Relaxed structures from a DFT study of an O vacancy holding one H in amorphous In-Ga-Zn oxide (In:Ga:Zn = 2:1:1)

They can include metastable forms and reference structures, such as a clean host or a free molecule. Learned potentials proposed many of the starting structures, and made any amorphous part.

A periodic cell (Ga18HIn36O98Zn18, charge +1), relaxed in r2SCAN:
171
Lattice="12.9428 0 0 0 12.9428 0 0 0 12.9428" pbc="T T T"
O 4.475 3.15 0.002
O 3.306 5.768 0.01
O 1.83 2.637 0.147
O 9.204 3.924 0.205
O 6.981 8.863 0.174
In 12.364 9.277 0.531
O 2.405 12.502 0.469
O 10.061 0.918 0.673
O 10.005 8.663 0.705
Zn 5.485 10.092 0.728
In 3.613 1.312 0.819
O 12.246 2.944 0.842
In 1.363 6.325 0.899
Zn 7.031 7.099 0.866
Zn 8.499 9.893 0.915
In 4.959 4.896 1.117
O 3.652 9.509 1.275
O 11.175 11.225 1.323
O 6.045 11.791 1.385
Zn 2.538 11.139 1.809
Zn 9.202 12.37 1.774
Ga 0.913 2.883 1.859
Ga 8.752 4.522 1.942
O 12.483 7.634 1.929
In 7.059 2.038 1.981
In 10.816 2.134 2.121
O 10.743 5.153 2.07
O 5.502 6.817 2.066
O 0.759 10.235 2.117
O 6.759 4.16 2.246
O 8.31 6.353 2.217
In 10.316 7.226 2.231
O 1 4.704 2.255
O 5.061 1.662 2.386
O 2.328 1.96 2.676
O 3.756 4.627 2.794
O 2.36 7.035 2.766
O 8.383 10.66 2.763
Ga 12.252 11.303 2.836
O 7.796 0.329 2.931
O 9.01 2.877 2.855
In 4.198 8.186 2.969
Ga 6.718 11.606 3.079
O 0.186 12.913 3.245
Zn 12.159 4.707 3.341
In 1.014 8.533 3.298
O 5.466 9.853 3.447
O 3.031 12.073 3.433
O 10.482 0.406 3.513
O 12.366 2.74 3.455
Ga 2.183 5.298 3.561
Ga 1.903 0.511 3.745
In 6.498 5.835 3.685
H 10.626 12.383 3.687
In 4.315 2.961 3.812
O 10.109 7.814 4.245
In 9.713 10.1 4.389
O 0.169 5.896 4.521
O 2.798 9.18 4.622
In 8.762 1.075 4.684
O 5.101 7.201 4.695
O 12.75 8.985 4.796
In 4.149 10.977 4.824
O 6.019 12.113 4.757
In 12.176 1.087 4.89
Zn 6.243 8.758 4.936
O 5.44 4.452 5.062
O 2.484 4.531 5.183
Zn 11.722 7.377 5.201
O 7.189 2.315 5.276
O 7.908 5.601 5.264
O 1.312 1.376 5.37
O 8.003 9.245 5.422
O 4.082 1.798 5.476
Zn 5.811 0.943 5.569
O 8.778 12.071 5.605
Zn 8.75 7.378 5.673
O 10.423 1.761 5.801
Ga 7.049 4.04 5.952
Ga 12.542 10.374 5.991
O 12.657 12.204 6.086
In 4.167 5.82 6.192
Ga 0.748 5.638 6.3
O 10.777 9.998 6.284
O 2.228 6.816 6.45
Ga 2.311 8.659 6.358
O 5.426 9.916 6.364
O 3.099 11.877 6.4
In 2.497 2.815 6.49
In 7.191 11.051 6.602
Zn 1.425 12.77 6.691
O 12.196 6.662 6.91
Zn 10.11 11.608 7.013
O 0.878 9.601 7.12
O 5.936 12.895 7.386
O 0.903 4.183 7.494
O 5.364 6.96 7.508
Ga 9.981 1.717 7.58
O 3.682 4.233 7.635
O 8.878 7.558 7.624
Ga 4.081 12.728 7.7
O 6.856 4.379 7.768
Ga 5.114 8.793 7.849
O 2.672 1.134 7.919
O 3.306 8.974 7.894
O 8.172 1.823 8.018
Zn 12.718 8.11 8.027
O 10.434 0.066 8.2
O 10.422 3.339 8.245
O 8.661 10.792 8.209
In 7.229 6.484 8.37
Zn 5.211 3.656 8.669
Ga 9.151 9.084 8.74
Ga 6.833 0.872 8.82
Zn 2.265 4.844 8.848
Zn 10.522 6.518 8.797
O 12.93 1.666 8.937
Zn 8.534 3.652 8.878
O 10.974 8.589 8.923
O 6.566 9.138 8.853
In 2.113 10.285 9.034
O 3.902 11.525 9.027
In 12.224 3.75 9.132
O 0.368 11.451 9.24
O 5.419 1.87 9.405
O 8.935 5.529 9.387
Ga 1.756 1.486 9.495
O 12.189 5.802 9.53
O 0.853 8.559 9.634
In 11.883 0.023 9.684
Zn 9.059 12.137 9.797
O 1.576 3.198 10.282
O 6.645 6.733 10.344
In 12.192 9.857 10.267
O 7.304 12.777 10.251
O 2.43 5.896 10.385
O 4.683 4.232 10.505
O 10.67 11.228 10.491
O 8.746 8.796 10.608
O 7.765 3.313 10.739
O 2.303 0.38 10.802
O 10.077 0.708 10.828
In 0.511 6.845 10.858
In 6.562 8.974 10.925
In 4.116 12.097 10.975
In 4.71 6.234 11.094
O 11.361 3.366 11.155
O 4.526 8.251 11.211
O 2.514 10.685 11.205
In 5.84 2.513 11.431
In 8.021 5.344 11.351
O 11.745 8.253 11.637
O 12.701 0.352 11.744
O 5.64 10.793 11.729
In 2.826 4.057 11.764
Ga 9.927 8.062 11.824
In 9.219 2.167 11.945
In 0.09 2.374 11.907
Ga 1.282 12.113 11.931
O 4.944 0.624 12.139
O 12.9 10.773 12.131
O 9.698 6.291 12.175
In 2.995 8.999 12.274
O 0.178 5.401 12.403
In 10.84 12.217 12.407
In 6.865 12.471 12.411
O 6.347 5.642 12.644
O 1.263 8.038 12.66
In 11.153 4.805 12.76
O 7.319 1.619 12.874
O 8.72 11.579 12.892

A periodic cell (Ga18HIn36O98Zn18, charge +1), relaxed in HSE06:
171
Lattice="12.9428 0 0 0 12.9428 0 0 0 12.9428" pbc="T T T"
O 3.305 5.744 0.005
O 1.827 2.648 0.109
O 9.251 3.891 0.218
O 6.971 8.872 0.188
In 12.372 9.285 0.528
O 2.425 12.502 0.454
O 10.052 0.911 0.698
O 9.951 8.624 0.718
Zn 5.478 10.102 0.741
In 3.615 1.319 0.806
O 12.248 2.915 0.831
In 1.382 6.317 0.893
Zn 7.022 7.103 0.875
Zn 8.496 9.908 0.925
In 4.955 4.891 1.115
O 3.646 9.505 1.281
O 11.209 11.166 1.263
O 6.047 11.802 1.391
Ga 0.915 2.893 1.819
Zn 2.533 11.146 1.808
Zn 9.137 12.414 1.779
Ga 8.765 4.525 1.933
O 12.473 7.671 1.937
In 7.036 2.059 1.991
In 10.806 2.149 2.116
O 10.752 5.166 2.063
O 5.494 6.806 2.072
O 0.756 10.248 2.127
O 6.76 4.168 2.231
O 0.997 4.702 2.241
O 8.317 6.344 2.213
In 10.322 7.224 2.238
O 5.037 1.706 2.379
O 2.297 1.94 2.628
O 9.008 2.892 2.849
O 3.728 4.629 2.771
O 2.35 7.042 2.765
O 8.384 10.704 2.769
Ga 12.211 11.282 2.826
O 7.762 0.371 2.958
In 4.199 8.175 2.978
Ga 6.715 11.626 3.084
O 0.151 12.893 3.244
Zn 12.162 4.693 3.335
In 1.023 8.553 3.279
O 5.448 9.853 3.442
O 3.008 12.074 3.44
O 10.456 0.418 3.508
O 12.338 2.731 3.45
Ga 2.156 5.304 3.568
Ga 1.869 0.507 3.707
In 6.509 5.835 3.674
H 10.594 12.403 3.685
In 4.291 2.992 3.812
O 10.134 7.806 4.245
In 9.76 10.104 4.365
O 0.216 5.854 4.521
O 2.813 9.177 4.628
In 8.765 1.085 4.701
O 5.126 7.202 4.685
O 12.804 8.985 4.808
In 4.147 10.976 4.81
O 6.005 12.112 4.755
In 12.174 1.08 4.876
Zn 6.249 8.78 4.924
O 5.456 4.462 5.042
O 2.541 4.511 5.16
O 7.91 5.612 5.25
Zn 11.762 7.387 5.181
O 1.313 1.389 5.336
O 7.208 2.318 5.306
O 8.027 9.265 5.379
O 4.091 1.829 5.465
Zn 5.808 0.952 5.57
O 8.764 12.103 5.633
Zn 8.759 7.398 5.674
O 10.438 1.726 5.818
Ga 7.058 4.054 5.939
Ga 12.558 10.377 5.995
O 12.687 12.201 6.062
In 4.184 5.818 6.179
Ga 0.76 5.647 6.314
O 10.796 10.011 6.278
O 2.251 6.809 6.428
Ga 2.309 8.655 6.358
O 5.453 9.921 6.371
O 3.125 11.883 6.382
In 2.507 2.821 6.478
In 7.204 11.051 6.582
Zn 1.457 12.783 6.635
O 12.226 6.675 6.89
Zn 10.096 11.599 7.024
O 0.88 9.592 7.129
O 5.929 12.907 7.394
O 0.916 4.179 7.481
O 5.367 6.968 7.49
Ga 9.996 1.699 7.597
O 3.695 4.236 7.622
O 8.823 7.575 7.63
Ga 4.082 12.719 7.697
O 6.864 4.382 7.754
Ga 5.115 8.797 7.847
O 2.671 1.137 7.902
O 3.307 8.99 7.89
O 8.194 1.81 8.049
Zn 12.69 8.118 8.037
O 10.449 0.051 8.227
O 10.438 3.324 8.248
O 8.646 10.778 8.211
In 7.211 6.474 8.368
Zn 5.217 3.665 8.667
Ga 6.834 0.87 8.825
Ga 9.113 9.072 8.762
Zn 8.543 3.642 8.883
Zn 2.284 4.814 8.858
Zn 10.51 6.518 8.868
O 10.942 8.573 8.946
O 6.531 9.14 8.893
O 12.928 1.662 8.995
In 2.098 10.271 9.047
O 3.865 11.541 9.032
In 12.229 3.749 9.129
O 0.349 11.42 9.253
O 5.441 1.887 9.415
O 8.917 5.525 9.378
Ga 1.768 1.479 9.485
O 12.206 5.8 9.519
O 0.83 8.551 9.644
In 11.895 0.005 9.707
Zn 9.072 12.147 9.805
O 1.63 3.19 10.255
O 6.625 6.715 10.333
In 12.179 9.847 10.288
O 7.318 12.79 10.262
O 2.426 5.891 10.39
O 4.687 4.242 10.507
O 10.676 11.236 10.525
O 8.725 8.78 10.629
O 2.288 0.358 10.789
O 7.766 3.32 10.767
O 10.088 0.724 10.862
In 0.52 6.837 10.859
In 6.543 8.971 10.947
In 4.107 12.09 10.975
O 11.427 3.385 11.14
In 4.708 6.229 11.11
O 2.538 10.667 11.2
In 7.999 5.353 11.333
O 4.535 8.231 11.277
In 5.837 2.514 11.43
In 2.838 4.05 11.749
O 11.724 8.264 11.66
O 5.633 10.801 11.733
O 12.698 0.328 11.765
Ga 9.912 8.047 11.845
In 0.093 2.344 11.893
Ga 1.289 12.098 11.929
In 9.181 2.146 11.973
O 4.935 0.625 12.122
O 9.696 6.261 12.132
O 0.014 10.733 12.113
In 2.989 9 12.289
O 0.156 5.44 12.419
In 10.819 12.228 12.424
In 6.846 12.47 12.408
O 6.348 5.644 12.647
In 11.158 4.796 12.741
O 1.277 8.021 12.662
O 7.297 1.616 12.892
O 4.478 3.148 12.933
O 8.699 11.601 12.905
